Relaxed surfaces of TiTa2 (P42/mnm)

Miller indices refer to the conventional cell with roughly a = 10.1 Å, c = 5.2 Å. A slab's termination, or an adsorbate's site, needn't be the most stable one. Unless it was free, the lattice is the bulk crystal's, which may come from another functional.

A (100) slab (40 Ta and 20 Ti atoms), relaxed in r2SCAN:
60
Lattice="5.1732 0 0 0 10.1388 0 0 0 34.96" pbc="T T F"
Ti 0 0.688 7.463
Ta 1.237 3.155 8.32
Ta 3.936 3.155 8.32
Ta 2.587 0.581 8.655
Ti 2.587 7.744 8.929
Ta 0 6.026 8.951
Ta 0 8.754 9.579
Ti 2.587 5.152 9.779
Ta 0 1.248 10.202
Ti 2.587 2.438 10.686
Ta 0 4.041 10.909
Ta 2.587 9.712 11.117
Ta 1.289 6.922 11.615
Ta 3.884 6.922 11.615
Ti 0 9.474 12.319
Ti 2.587 4.432 12.508
Ta 1.298 1.822 13.163
Ta 3.876 1.822 13.163
Ta 0 4.698 13.648
Ta 2.587 9.077 13.852
Ti 0 7.484 14.226
Ta 2.587 6.376 14.575
Ti 0 10.133 14.953
Ta 2.587 3.786 15.297
Ti 0 2.639 15.657
Ta 2.587 1.063 16.011
Ta 0 5.432 16.233
Ta 1.299 8.311 16.753
Ta 3.874 8.311 16.753
Ti 2.587 5.754 17.367
Ti 0 0.684 17.593
Ta 1.288 3.242 18.207
Ta 3.885 3.242 18.207
Ta 2.587 0.362 18.727
Ta 0 6.133 18.949
Ti 2.587 7.709 19.303
Ta 0 8.856 19.663
Ti 2.587 5.064 20.007
Ta 0 1.306 20.385
Ti 2.587 2.414 20.734
Ta 0 4.007 21.108
Ta 2.587 9.767 21.312
Ta 1.289 6.891 21.797
Ta 3.884 6.891 21.797
Ti 0 9.502 22.452
Ti 2.587 4.404 22.641
Ta 1.297 1.852 23.345
Ta 3.876 1.852 23.345
Ta 0 4.643 23.843
Ta 2.587 9.111 24.051
Ti 0 7.508 24.274
Ta 2.587 6.317 24.758
Ti 0 0.083 25.181
Ta 2.587 3.684 25.381
Ta 2.587 0.956 26.009
Ti 0 2.675 26.031
Ta 0 5.65 26.305
Ta 1.349 8.224 26.64
Ta 3.824 8.224 26.64
Ti 2.587 5.758 27.497

A (110) slab (40 Ta and 20 Ti atoms), relaxed in r2SCAN with the first 22 atoms held:
60
Lattice="5.1732 0 0 0 14.3384 0 0 0 27.859" pbc="T T F"
Ta 0 2.416 11.696
Ta 0 11.922 11.696
Ta 1.3 7.169 12.049
Ta 3.873 7.169 12.049
Ta 2.587 4.246 12.203
Ta 2.587 10.092 12.203
Ti 2.587 1.379 12.26
Ti 2.587 12.959 12.26
Ta 0 0 13.119
Ti 0 4.81 13.24
Ti 0 9.528 13.24
Ti 2.587 0 14.619
Ta 1.287 2.57 14.619
Ta 3.887 2.57 14.619
Ta 2.587 5.669 14.619
Ti 0 7.169 14.619
Ta 2.587 8.67 14.619
Ta 1.287 11.769 14.619
Ta 3.887 11.769 14.619
Ti 0 4.81 15.999
Ti 0 9.528 15.999
Ta 0 0 16.12
Ti 0 0 7.291
Ti 2.587 7.169 7.294
Ta 2.587 1.419 7.672
Ta 1.309 4.578 7.713
Ta 3.864 4.578 7.713
Ta 1.309 9.76 7.713
Ta 3.864 9.76 7.713
Ta 2.587 12.919 7.672
Ti 0 2.26 8.722
Ti 0 12.079 8.722
Ta 0 7.169 8.867
Ti 2.587 5.861 9.812
Ti 2.587 8.477 9.812
Ta 2.587 2.937 9.854
Ta 2.587 11.402 9.854
Ta 1.29 0 9.995
Ta 3.883 0 9.995
Ta 0 4.724 10.339
Ta 0 9.614 10.339
Ti 2.587 1.438 16.883
Ti 2.587 12.901 16.883
Ta 2.587 4.337 17.138
Ta 2.587 10.001 17.138
Ta 1.3 7.169 17.314
Ta 3.873 7.169 17.314
Ta 0 2.404 17.638
Ta 0 11.934 17.638
Ta 0 4.8 18.802
Ta 0 9.538 18.802
Ta 1.265 0 18.966
Ta 3.908 0 18.966
Ta 2.587 2.726 19.296
Ta 2.587 11.613 19.296
Ti 2.587 5.792 19.628
Ti 2.587 8.547 19.628
Ta 0 7.169 20.024
Ti 0 2.236 20.391
Ti 0 12.102 20.391

A (101) slab (60 Ta and 30 Ti atoms), relaxed in r2SCAN with the first 32 atoms held:
90
Lattice="10.1388 0 0 0 11.3823 0 0 0 28.7241" pbc="T T F"
Ti 4.377 1.366 12.058
Ti 0.693 7.057 12.058
Ta 9.78 0.164 12.671
Ta 5.428 5.855 12.671
Ta 1.817 2.493 12.927
Ti 2.643 5.319 12.945
Ta 3.252 8.184 12.927
Ti 2.426 11.011 12.945
Ti 0 4.702 13.259
Ti 5.069 10.394 13.259
Ta 6.887 1.221 13.592
Ti 7.495 4.085 13.574
Ta 8.322 6.912 13.592
Ti 7.713 9.777 13.574
Ta 4.711 3.55 13.848
Ta 0.359 9.241 13.848
Ti 9.446 2.348 14.461
Ti 5.762 8.039 14.461
Ta 4.008 1.132 15.081
Ta 1.061 6.823 15.081
Ta 1.817 3.675 15.243
Ta 3.252 9.366 15.243
Ta 1.294 0.506 15.401
Ta 3.775 6.197 15.401
Ta 6.363 5.559 15.726
Ta 8.845 11.25 15.726
Ta 6.887 2.39 15.884
Ta 8.322 8.081 15.884
Ta 9.078 4.933 16.046
Ta 6.13 10.624 16.046
Ti 4.377 3.717 16.666
Ti 0.693 9.408 16.666
Ti 4.464 10.629 7.581
Ti 2.844 2.71 8.274
Ti 2.428 8.636 8.256
Ta 5.449 3.682 8.361
Ta 9.742 9.338 8.354
Ta 3.153 5.423 8.501
Ti 4.966 8.002 8.503
Ta 1.916 11.238 8.457
Ti 0.156 2.419 8.574
Ti 7.455 1.654 8.834
Ti 7.808 7.367 8.846
Ta 8.329 4.259 9.082
Ta 6.806 9.978 9.065
Ta 4.778 1.24 9.448
Ta 0.361 7.007 9.416
Ti 9.457 0.052 9.877
Ti 5.779 5.745 9.892
Ta 4.03 10.075 10.332
Ta 1.05 4.455 10.379
Ta 3.228 7.026 10.532
Ta 1.821 1.335 10.576
Ta 3.775 3.857 10.815
Ta 1.303 9.534 10.808
Ta 6.397 3.211 11.109
Ta 8.833 8.905 11.112
Ta 6.939 0.088 11.208
Ta 8.318 5.783 11.175
Ta 9.123 2.552 11.317
Ta 6.109 8.226 11.331
Ta 9.757 2.599 17.345
Ta 5.43 8.242 17.307
Ti 2.439 1.972 17.5
Ti 2.637 7.647 17.558
Ta 3.23 10.5 17.617
Ta 1.879 4.784 17.766
Ti 5.043 1.349 17.85
Ti 0.02 7.028 17.871
Ti 7.679 0.757 18.125
Ti 7.528 6.426 18.121
Ta 8.312 9.288 18.259
Ta 6.866 3.602 18.353
Ta 0.372 0.246 18.462
Ta 4.706 5.994 18.631
Ti 5.75 10.483 19.191
Ta 4.046 3.444 19.426
Ti 9.472 4.81 19.362
Ta 1.035 9.212 19.514
Ta 3.749 8.642 19.844
Ta 3.106 0.524 19.861
Ta 1.278 2.723 19.874
Ta 1.84 6.401 19.895
Ta 8.88 2.134 20.147
Ta 6.397 7.978 20.118
Ta 6.137 1.665 20.343
Ta 8.994 7.35 20.391
Ta 8.506 10.736 20.43
Ta 6.858 5.224 20.467
Ti 0.72 0.227 21.276

A (001) slab (40 Ta and 20 Ti atoms), relaxed in r2SCAN:
60
Lattice="10.1388 0 0 0 10.1388 0 0 0 25.2598" pbc="T T F"
Ta 2.119 2.119 7.552
Ta 8.02 8.02 7.552
Ti 7.477 0.59 8.536
Ti 9.549 2.662 8.536
Ti 0.59 7.477 8.536
Ti 2.662 9.549 8.536
Ti 0 0 8.558
Ta 4.561 1.296 8.981
Ta 1.296 4.561 8.981
Ta 8.842 5.578 8.981
Ta 5.578 8.842 8.981
Ta 3.908 3.908 9.115
Ta 6.231 6.231 9.115
Ta 6.959 3.18 9.896
Ta 3.18 6.959 9.896
Ta 1.789 1.789 10.072
Ta 8.35 8.35 10.072
Ta 9.064 1.075 11.046
Ta 1.075 9.064 11.046
Ta 6.375 0.375 11.19
Ta 9.764 3.764 11.19
Ta 0.375 6.375 11.19
Ta 3.764 9.764 11.19
Ti 5.069 5.069 11.395
Ti 4.376 2.422 11.508
Ti 2.422 4.376 11.508
Ti 7.716 5.762 11.508
Ti 5.762 7.716 11.508
Ta 6.9 3.239 12.56
Ta 3.239 6.9 12.56
Ta 1.83 1.83 12.7
Ta 8.309 8.309 12.7
Ti 7.492 0.693 13.752
Ti 9.446 2.647 13.752
Ti 0.693 7.492 13.752
Ti 2.647 9.446 13.752
Ti 0 0 13.865
Ta 4.694 1.306 14.07
Ta 1.306 4.694 14.07
Ta 8.833 5.445 14.07
Ta 5.445 8.833 14.07
Ta 3.995 3.995 14.213
Ta 6.144 6.144 14.213
Ta 6.859 3.28 15.188
Ta 3.28 6.859 15.188
Ta 1.889 1.889 15.364
Ta 8.25 8.25 15.364
Ta 8.977 1.162 16.145
Ta 1.162 8.977 16.145
Ta 6.366 0.509 16.279
Ta 9.63 3.773 16.279
Ta 0.509 6.366 16.279
Ta 3.773 9.63 16.279
Ti 4.48 2.408 16.724
Ti 2.408 4.48 16.724
Ti 5.069 5.069 16.702
Ti 7.731 5.659 16.724
Ti 5.659 7.731 16.724
Ta 7.188 2.95 17.708
Ta 2.95 7.188 17.708

A (111) slab (60 Ta and 30 Ti atoms), relaxed in r2SCAN with the first 30 atoms held:
90
Lattice="11.3823 0 0 2.3512 11.1368 0 0 0 27.0357" pbc="T T F"
Ti 11.382 9.23 11.645
Ta 13.592 11.022 12.095
Ta 10.526 4.772 12.329
Ta 6.844 9.313 12.329
Ti 2.723 0.432 12.362
Ti 0.985 2.575 12.362
Ti 8.414 0.63 12.452
Ta 5.461 4.428 12.523
Ti 2.355 8.102 12.452
Ta 5.549 1.192 12.688
Ta 2.312 5.184 12.688
Ta 8.003 6.49 13.282
Ta 7.878 3.278 13.356
Ta 4.835 7.031 13.356
Ti 3.34 2.708 13.743
Ta 11.152 7.112 13.743
Ta 9.262 9.442 13.743
Ta 10.184 2.139 14.13
Ta 4.196 9.522 14.13
Ta 12.41 10.064 14.203
Ta 4.368 0.233 14.797
Ta 1.131 4.225 14.797
Ta 1.219 0.989 14.962
Ti 9.648 4.787 15.033
Ti 6.676 8.451 15.033
Ti 5.695 2.842 15.123
Ti 3.957 4.985 15.123
Ta 7.536 0.645 15.156
Ta 2.187 7.24 15.156
Ta 6.822 5.532 15.391
Ti 13.028 10.565 7.659
Ti 5.165 2.327 8.134
Ti 3.344 4.573 8.134
Ta 2.491 2.02 8.268
Ti 10.855 2.518 8.257
Ti 4.706 10.101 8.257
Ta 6.669 0.145 8.39
Ta 1.519 6.495 8.39
Ta 8.215 3.131 8.594
Ta 7.816 6.338 8.599
Ta 4.76 7.391 8.594
Ta 10.557 8.561 9.023
Ta 10.175 5.26 9.339
Ta 7.248 8.869 9.339
Ti 5.722 4.64 9.452
Ta 9.194 0.253 9.638
Ta 2.147 8.943 9.638
Ta 0.932 0.756 9.855
Ta 4.23 0.274 9.973
Ta 1.141 4.082 9.973
Ta 6.727 2.127 10.511
Ta 3.471 6.143 10.511
Ta 3.653 2.963 10.697
Ti 11.97 6.755 10.817
Ti 9.082 10.316 10.817
Ta 9.886 2.59 10.914
Ti 7.984 4.732 10.95
Ti 6.28 6.835 10.95
Ta 4.576 9.137 10.914
Ta 9.175 7.44 11.135
Ti 9.008 7.305 15.858
Ta 11.239 9.114 16.334
Ti 10.062 0.677 16.533
Ti 2.741 9.705 16.533
Ta 8.167 2.851 16.585
Ta 4.477 7.402 16.585
Ti 11.324 6.236 16.685
Ti 8.441 9.792 16.685
Ta 3.038 2.463 16.767
Ta 11.304 3.284 16.944
Ta 5.548 10.381 16.944
Ta 5.533 1.344 17.529
Ta 5.623 4.56 17.541
Ta 2.458 5.136 17.529
Ta 8.837 5.189 17.82
Ta 6.903 7.574 17.82
Ti 0.962 0.78 18.007
Ta 7.882 0.184 18.164
Ta 1.809 7.674 18.164
Ta 9.958 8.075 18.425
Ta 9.832 2.3 18.865
Ta 4.281 9.145 18.865
Ta 12.564 10.188 18.87
Ta 11.389 5.206 19.067
Ta 7.446 10.068 19.067
Ti 7.201 3.025 19.227
Ta 4.112 3.334 19.224
Ti 4.447 6.421 19.227
Ti 3.307 0.793 19.349
Ti 1.459 3.072 19.349

A (210) slab (60 Ta and 30 Ti atoms), relaxed in r2SCAN with the first 30 atoms held:
90
Lattice="5.1732 0 0 0 22.671 0 0 0 28.0763" pbc="T T F"
Ta 0 10.861 11.984
Ti 0 20.811 12.265
Ti 2.587 1.704 12.421
Ti 2.587 9.281 12.363
Ta 2.587 16.713 12.353
Ta 0 8.119 12.57
Ti 0 18.137 12.828
Ta 0 5.484 13.086
Ti 2.587 11.898 13.235
Ti 2.587 4.322 13.293
Ta 2.587 19.56 13.302
Ti 0 15.463 13.391
Ta 0 2.742 13.672
Ta 2.587 7.059 14.146
Ta 0 12.703 14.098
Ta 2.587 14.6 14.196
Ta 1.287 22.5 14.282
Ta 3.887 22.5 14.282
Ta 1.3 9.881 14.924
Ta 3.873 9.881 14.924
Ti 0 19.939 14.883
Ti 2.587 2.267 15.095
Ti 0 7.267 15.307
Ta 1.3 17.324 15.266
Ta 3.873 17.324 15.266
Ta 1.287 4.705 15.908
Ta 3.887 4.705 15.908
Ta 2.587 12.606 15.994
Ta 2.587 20.146 16.044
Ta 0 14.502 16.092
Ti 2.587 18.341 7.722
Ta 0 19.694 7.782
Ti 0 7.561 7.875
Ti 2.587 10.439 8.011
Ta 2.587 3.301 8.108
Ti 0 4.547 8.214
Ta 0 17.141 8.284
Ti 2.587 20.967 8.537
Ti 2.587 13.357 8.613
Ti 0 1.868 8.705
Ta 0 14.437 8.768
Ta 2.587 5.989 8.889
Ta 0 11.695 9.233
Ta 2.587 16.113 9.51
Ta 0 21.601 9.646
Ta 2.587 1.131 9.731
Ta 1.289 8.87 9.891
Ta 3.884 8.87 9.891
Ti 0 6.286 10.26
Ta 1.303 18.911 10.348
Ta 3.87 18.911 10.348
Ti 2.587 11.376 10.474
Ta 1.288 3.706 10.713
Ta 3.885 3.706 10.713
Ti 0 16.313 10.842
Ta 1.293 13.774 11.338
Ta 3.88 13.774 11.338
Ta 2.587 21.61 11.324
Ta 0 0.948 11.433
Ta 2.587 6.533 11.527
Ta 0 1.804 16.578
Ti 2.587 0.217 16.819
Ti 0 11.693 16.781
Ta 2.587 7.6 16.934
Ti 2.587 15.301 17.038
Ta 0 21.742 17.2
Ti 0 9.067 17.306
Ta 0 19.118 17.656
Ti 2.587 2.915 17.751
Ti 2.587 17.857 17.789
Ti 0 6.318 17.897
Ta 2.587 10.48 17.869
Ta 0 16.325 18.295
Ta 1.313 13.35 18.68
Ta 3.86 13.35 18.68
Ta 2.587 20.657 18.738
Ta 0 3.596 18.877
Ta 2.587 5.555 18.987
Ta 1.274 0.855 19.235
Ta 3.899 0.855 19.235
Ti 0 10.851 19.529
Ta 1.299 8.227 19.596
Ta 3.874 8.227 19.596
Ti 2.587 15.798 19.818
Ta 1.278 18.364 20.111
Ta 3.895 18.364 20.111
Ti 0 20.944 20.05
Ta 2.587 11.418 20.335
Ta 2.587 3.323 20.355
Ta 0 5.67 20.473

A (310) slab (80 Ta and 40 Ti atoms), relaxed in r2SCAN:
120
Lattice="5.1732 0 0 0 32.0617 0 0 0 27.5866" pbc="T T F"
Ti 2.587 31.06 7.445
Ta 0 0.213 7.726
Ti 0 23.891 7.881
Ta 0 29.576 7.874
Ta 1.249 26.524 8.136
Ta 3.924 26.524 8.136
Ta 2.587 16.694 8.333
Ta 1.24 21.288 8.427
Ta 3.934 21.288 8.427
Ti 2.587 6.526 8.467
Ta 2.587 1.443 8.621
Ta 2.587 11.585 8.592
Ta 0 18.256 8.57
Ti 0 15.584 8.732
Ti 0 12.754 8.9
Ti 2.587 28.878 8.937
Ti 0 10.113 9.006
Ta 2.587 23.979 9.218
Ta 0 7.075 9.547
Ti 2.587 19.05 9.507
Ta 2.587 14.201 9.729
Ti 0 1.726 9.832
Ta 2.587 9.191 9.878
Ta 1.327 4.399 10.014
Ta 3.846 4.399 10.014
Ta 1.295 31.172 10.126
Ta 3.878 31.172 10.126
Ta 0 28.211 10.326
Ta 0 25.359 10.48
Ta 0 22.706 10.632
Ti 2.587 26.583 10.57
Ta 0 19.858 10.842
Ti 2.587 21.528 10.821
Ta 1.288 16.904 11.013
Ta 3.885 16.904 11.013
Ta 2.587 6.891 11.222
Ta 1.289 11.637 11.244
Ta 3.884 11.637 11.244
Ti 0 14.283 11.192
Ta 2.587 1.829 11.383
Ta 0 8.814 11.572
Ti 2.587 29.054 11.714
Ta 2.587 24.119 11.964
Ti 0 5.949 12.056
Ti 0 3.193 12.187
Ti 2.587 19.222 12.232
Ti 0 0.485 12.342
Ta 2.587 14.358 12.463
Ti 2.587 9.419 12.665
Ta 0 29.708 12.689
Ta 2.587 4.546 12.806
Ta 2.587 31.577 13.028
Ti 0 24.162 13.102
Ta 1.3 26.814 13.138
Ta 3.873 26.814 13.138
Ta 1.285 21.52 13.381
Ta 3.888 21.52 13.381
Ta 0 18.552 13.576
Ta 0 15.756 13.72
Ti 2.587 16.944 13.698
Ti 2.587 11.911 13.888
Ta 0 13.1 13.867
Ta 0 10.303 14.01
Ta 1.285 7.336 14.205
Ta 3.888 7.336 14.205
Ta 1.3 2.041 14.449
Ta 3.873 2.041 14.449
Ti 0 4.694 14.484
Ta 2.587 29.34 14.559
Ta 2.587 24.309 14.781
Ti 2.587 19.436 14.922
Ta 0 31.21 14.897
Ta 2.587 14.497 15.124
Ti 0 28.371 15.244
Ti 2.587 9.634 15.355
Ti 0 25.662 15.399
Ti 0 22.907 15.531
Ta 2.587 4.737 15.623
Ti 2.587 31.863 15.873
Ta 0 20.042 16.015
Ta 2.587 27.026 16.203
Ta 1.289 17.218 16.343
Ta 3.884 17.218 16.343
Ti 0 14.573 16.394
Ta 2.587 21.964 16.364
Ta 1.288 11.951 16.573
Ta 3.885 11.951 16.573
Ta 0 8.997 16.745
Ti 2.587 7.328 16.766
Ti 2.587 2.272 17.017
Ta 0 6.15 16.955
Ta 0 3.497 17.107
Ta 0 0.645 17.261
Ta 1.295 29.745 17.461
Ta 3.878 29.745 17.461
Ta 1.327 24.457 17.573
Ta 3.846 24.457 17.573
Ta 2.587 19.664 17.709
Ti 0 27.13 17.755
Ta 2.587 14.655 17.858
Ta 0 21.781 18.039
Ti 2.587 9.806 18.08
Ta 2.587 4.877 18.369
Ti 0 18.743 18.581
Ti 2.587 32.039 18.649
Ti 0 16.101 18.687
Ti 0 13.272 18.854
Ta 0 10.6 19.017
Ta 2.587 17.271 18.995
Ta 2.587 27.412 18.965
Ti 2.587 22.329 19.119
Ta 1.24 7.567 19.16
Ta 3.934 7.567 19.16
Ta 2.587 12.161 19.254
Ta 1.249 2.332 19.451
Ta 3.924 2.332 19.451
Ti 0 4.964 19.706
Ta 0 31.341 19.712
Ta 0 28.642 19.86
Ti 2.587 29.857 20.142

A (301) slab (80 Ta and 40 Ti atoms), relaxed in r2SCAN:
120
Lattice="10.1388 0 0 0 18.5379 0 0 0 26.2174" pbc="T T F"
Ti 4.609 18.327 7.573
Ti 4.73 5.237 8.038
Ti 0.426 14.418 8.044
Ti 7.715 17.53 8.017
Ti 7.52 8.364 8.068
Ta 6.933 3.149 8.268
Ta 8.247 12.402 8.291
Ta 4.083 2.189 8.394
Ta 0.961 11.216 8.401
Ta 2.343 6.401 8.453
Ta 2.917 15.679 8.507
Ta 4.804 8.119 8.62
Ta 0.249 17.35 8.656
Ta 1.377 1.767 8.779
Ta 3.672 11.037 8.795
Ta 9.682 4.419 9.208
Ta 5.534 13.679 9.201
Ta 8.962 1.366 9.289
Ta 6.256 10.643 9.274
Ti 5.668 16.516 9.417
Ta 6.993 5.703 9.468
Ti 9.591 7.315 9.451
Ta 8.272 14.93 9.49
Ti 2.484 4.102 9.671
Ta 2.007 8.637 9.664
Ti 2.534 13.319 9.688
Ta 3.139 17.959 9.717
Ta 6.161 0.87 9.804
Ta 9.014 10.174 9.889
Ti 5.127 3.69 10.314
Ti 10.091 12.922 10.303
Ta 4.121 6.465 10.729
Ta 0.967 15.674 10.689
Ta 6.948 7.978 10.778
Ta 8.26 17.246 10.751
Ti 7.746 3.278 10.889
Ti 7.455 12.536 10.925
Ti 0.721 0.174 10.966
Ti 4.368 9.449 10.981
Ta 1.818 10.854 11.15
Ta 3.218 1.623 11.176
Ta 0.431 3.029 11.338
Ta 1.342 6.122 11.273
Ta 4.621 12.29 11.336
Ta 3.759 15.369 11.261
Ta 8.874 5.721 11.841
Ta 6.356 14.986 11.844
Ta 9.811 8.665 11.985
Ta 5.426 17.946 11.984
Ta 8.377 0.849 12.329
Ta 6.852 10.12 12.338
Ta 3.293 3.849 12.505
Ta 1.756 13.12 12.481
Ti 5.77 2.201 12.565
Ta 6.199 5.34 12.565
Ti 2.441 8.414 12.599
Ti 9.441 11.467 12.578
Ta 9.015 14.587 12.553
Ti 2.658 17.686 12.582
Ti 5.087 8.066 13.129
Ti 0.018 17.313 13.088
Ti 7.727 7.692 13.635
Ti 4.371 13.911 13.64
Ti 7.511 16.964 13.618
Ta 1.13 1.501 13.653
Ta 8.362 2.992 13.712
Ti 0.701 4.639 13.652
Ta 3.946 10.791 13.664
Ta 6.825 12.258 13.737
Ta 3.308 5.992 13.889
Ta 1.782 15.259 13.879
Ta 0.356 7.432 14.234
Ta 4.742 16.713 14.232
Ta 3.805 1.12 14.376
Ta 1.287 10.392 14.374
Ta 6.412 0.719 14.945
Ta 5.5 3.811 14.879
Ta 9.69 13.088 14.881
Ta 8.288 5.218 15.041
Ta 8.828 10.01 14.956
Ta 6.887 14.524 15.068
Ti 9.437 15.929 15.236
Ti 2.676 3.563 15.328
Ti 5.79 6.666 15.251
Ti 2.386 12.842 15.293
Ta 1.879 17.4 15.439
Ta 9.19 0.376 15.489
Ta 3.191 8.132 15.467
Ta 6.036 9.705 15.528
Ti 0.058 3.15 15.903
Ti 5.021 12.456 15.915
Ta 3.945 15.204 16.328
Ta 1.091 5.97 16.414
Ti 7.553 2.739 16.547
Ta 8.208 7.419 16.501
Ti 7.603 12.059 16.529
Ta 7.077 16.741 16.554
Ta 1.924 1.138 16.749
Ta 3.203 10.448 16.727
Ti 0.599 8.862 16.801
Ti 4.522 18.064 16.767
Ta 3.893 5.474 16.928
Ta 1.186 14.735 16.943
Ta 4.613 2.422 17.009
Ta 0.464 11.699 17.016
Ta 6.447 5.073 17.438
Ta 8.742 14.341 17.423
Ta 5.318 8.028 17.561
Ta 9.873 17.259 17.598
Ta 7.986 9.699 17.71
Ta 7.412 0.44 17.764
Ta 9.152 4.652 17.823
Ta 6.031 14.162 17.816
Ta 1.863 3.692 17.949
Ta 3.178 12.977 17.927
Ti 2.451 17.015 18.149
Ti 9.799 1.604 18.179
Ti 2.646 7.848 18.201
Ti 5.495 10.96 18.173
Ti 9.679 7.052 18.644

A (221) slab (80 Ta and 40 Ti atoms), relaxed in r2SCAN with the first 41 atoms held:
120
Lattice="14.3384 0 0 7.1692 12.5875 0 0 0 26.873" pbc="T T F"
Ti 11.979 7.719 11.624
Ti 16.697 7.719 11.624
Ta 7.169 7.65 11.723
Ta 14.338 5.972 11.862
Ti 7.169 10.63 11.963
Ta 12.838 10.63 11.963
Ta 15.839 10.63 11.963
Ta 7.169 2.701 12.065
Ta 14.338 1.023 12.203
Ti 4.81 0.955 12.303
Ti 9.528 0.955 12.303
Ta 9.739 11.699 12.704
Ta 18.938 11.699 12.704
Ta 4.246 3.671 12.924
Ta 10.092 3.671 12.924
Ta 4.753 6.839 12.893
Ta 9.585 6.839 12.893
Ti 12.959 3.639 12.971
Ti 15.718 3.639 12.971
Ta 14.338 8.109 13.343
Ti 7.169 0.169 13.436
Ta 7.169 4.816 13.53
Ti 5.79 9.287 13.902
Ti 8.549 9.287 13.902
Ta 11.415 9.254 13.949
Ta 17.262 9.254 13.949
Ta 11.922 6.086 13.98
Ta 16.754 6.086 13.98
Ta 2.57 1.226 14.169
Ta 11.769 1.226 14.169
Ti 11.979 11.971 14.57
Ti 16.697 11.971 14.57
Ta 7.169 11.902 14.67
Ta 14.338 10.224 14.808
Ta 5.669 2.295 14.91
Ta 8.67 2.295 14.91
Ti 14.338 2.295 14.91
Ta 7.169 6.953 15.011
Ta 14.338 5.276 15.15
Ti 4.81 5.207 15.249
Ti 9.528 5.207 15.249
Ti 14.338 4.288 7.614
Ta 7.169 11.653 7.78
Ti 5.82 0.802 8.152
Ti 8.519 0.802 8.152
Ta 2.635 0.684 8.254
Ta 11.703 0.684 8.254
Ta 9.647 10.176 8.388
Ta 19.03 10.176 8.388
Ta 4.571 4.977 8.51
Ta 9.768 4.977 8.51
Ti 2.258 3.49 8.634
Ti 12.08 3.49 8.634
Ti 7.169 6.459 8.848
Ta 14.338 1.567 8.982
Ta 7.169 3.41 8.991
Ta 12.857 6.213 9.145
Ta 15.819 6.213 9.145
Ti 12.006 9.253 9.226
Ti 16.671 9.253 9.226
Ta 14.338 10.922 9.332
Ta 7.169 9.364 9.456
Ta 4.553 7.372 9.7
Ta 9.786 7.372 9.7
Ta 4.74 2.563 9.98
Ta 9.598 2.563 9.98
Ta 11.411 12.004 9.977
Ta 17.266 12.004 9.977
Ti 8.521 11.902 10.131
Ti 20.155 11.902 10.131
Ta 14.338 3.825 10.37
Ti 14.338 8.466 10.478
Ta 7.169 0.55 10.571
Ti 5.838 5.073 10.916
Ti 8.501 5.073 10.916
Ta 2.37 1.827 10.957
Ta 11.968 1.827 10.957
Ta 2.955 4.959 10.954
Ta 11.384 4.959 10.954
Ta 9.808 9.523 11.202
Ta 18.869 9.523 11.202
Ta 2.633 3.404 15.673
Ta 11.705 3.404 15.673
Ta 10.1 7.974 15.917
Ta 18.576 7.974 15.917
Ta 9.53 11.098 15.916
Ta 19.147 11.098 15.916
Ti 12.991 7.874 15.991
Ti 15.685 7.874 15.991
Ta 14.338 12.36 16.307
Ti 7.169 4.449 16.379
Ta 7.169 9.072 16.477
Ti 1.367 1.04 16.727
Ti 12.972 1.04 16.727
Ta 4.238 0.9 16.894
Ta 10.1 0.9 16.894
Ta 11.853 10.367 16.953
Ta 16.824 10.367 16.953
Ta 11.707 5.562 17.164
Ta 16.97 5.562 17.164
Ta 14.338 3.562 17.409
Ta 7.169 1.986 17.539
Ti 4.823 3.661 17.633
Ti 9.516 3.661 17.633
Ta 5.617 6.59 17.66
Ta 8.721 6.59 17.66
Ta 7.169 11.449 17.738
Ta 14.338 9.561 17.854
Ti 14.338 6.427 18.011
Ti 9.181 9.39 18.303
Ti 19.495 9.39 18.303
Ta 11.556 7.959 18.35
Ta 17.121 7.959 18.35
Ta 2.465 2.758 18.499
Ta 11.873 2.758 18.499
Ta 9.799 12.201 18.589
Ta 18.878 12.201 18.589
Ti 13.008 12.124 18.728
Ti 15.669 12.124 18.728
Ta 14.338 1.27 19.085
